Relaxed crystal structures

Ni2InGe (P21/m), relaxed in r2SCAN:
{"group": "P2_1/m", "cell": {"a": 3.814, "b": 5.039, "c": 6.355, "beta": 96.64}, "sites": [["Ni", "4f", 0.203, -0.0008, 0.2003], ["In", "2e", 0.744, 0.25, 0.4234], ["Ge", "2e", 0.3139, 0.25, 0.8981]]}

Cs2Zn3GeSb4 (C222), relaxed in r2SCAN:
{"group": "C222", "cell": {"a": 6.202, "b": 16.458, "c": 6.205}, "sites": [["Cs", "4k", 0.25, 0.25, 0.2507], ["Zn", "2a", 0, 0, 0], ["Zn", "2b", 0, 0.5, 0], ["Zn", "2c", 0.5, 0, 0.5], ["Ge", "2d", 0, 0, 0.5], ["Sb", "8l", 0.2504, 0.4, 0.7497]]}

Cs2Zn3GeSb4 (Ibam), relaxed in r2SCAN:
{"group": "Ibam", "cell": {"a": 6.262, "b": 12.351, "c": 16.428}, "sites": [["Cs", "8j", 0.2378, 0.1245, 0], ["Zn", "4a", 0, 0, 0.25], ["Zn", "8g", 0, 0.2376, 0.25], ["Ge", "4b", 0.5, 0, 0.25], ["Sb", "16k", 0.2367, 0.3748, 0.1504]]}

SrGa2Ge2 (P-3m1), relaxed in r2SCAN:
{"group": "P-3m1", "cell": {"a": 4.239, "c": 7.46}, "sites": [["Sr", "1a", 0, 0, 0], ["Ga", "2d", "1/3", "2/3", 0.6344], ["Ge", "2d", "1/3", "2/3", 0.2739]]}

Y2Cu2Ge3 (Cmcm), relaxed in r2SCAN:
{"group": "Cmcm", "cell": {"a": 4.23, "b": 17.967, "c": 6.691}, "sites": [["Y", "4c", 0, 0.0516, 0.25], ["Y", "4c", 0, 0.8423, 0.25], ["Cu", "8f", 0, 0.3076, 0.5615], ["Ge", "4c", 0, 0.2223, 0.25], ["Ge", "8f", 0, 0.4351, 0.0618]]}
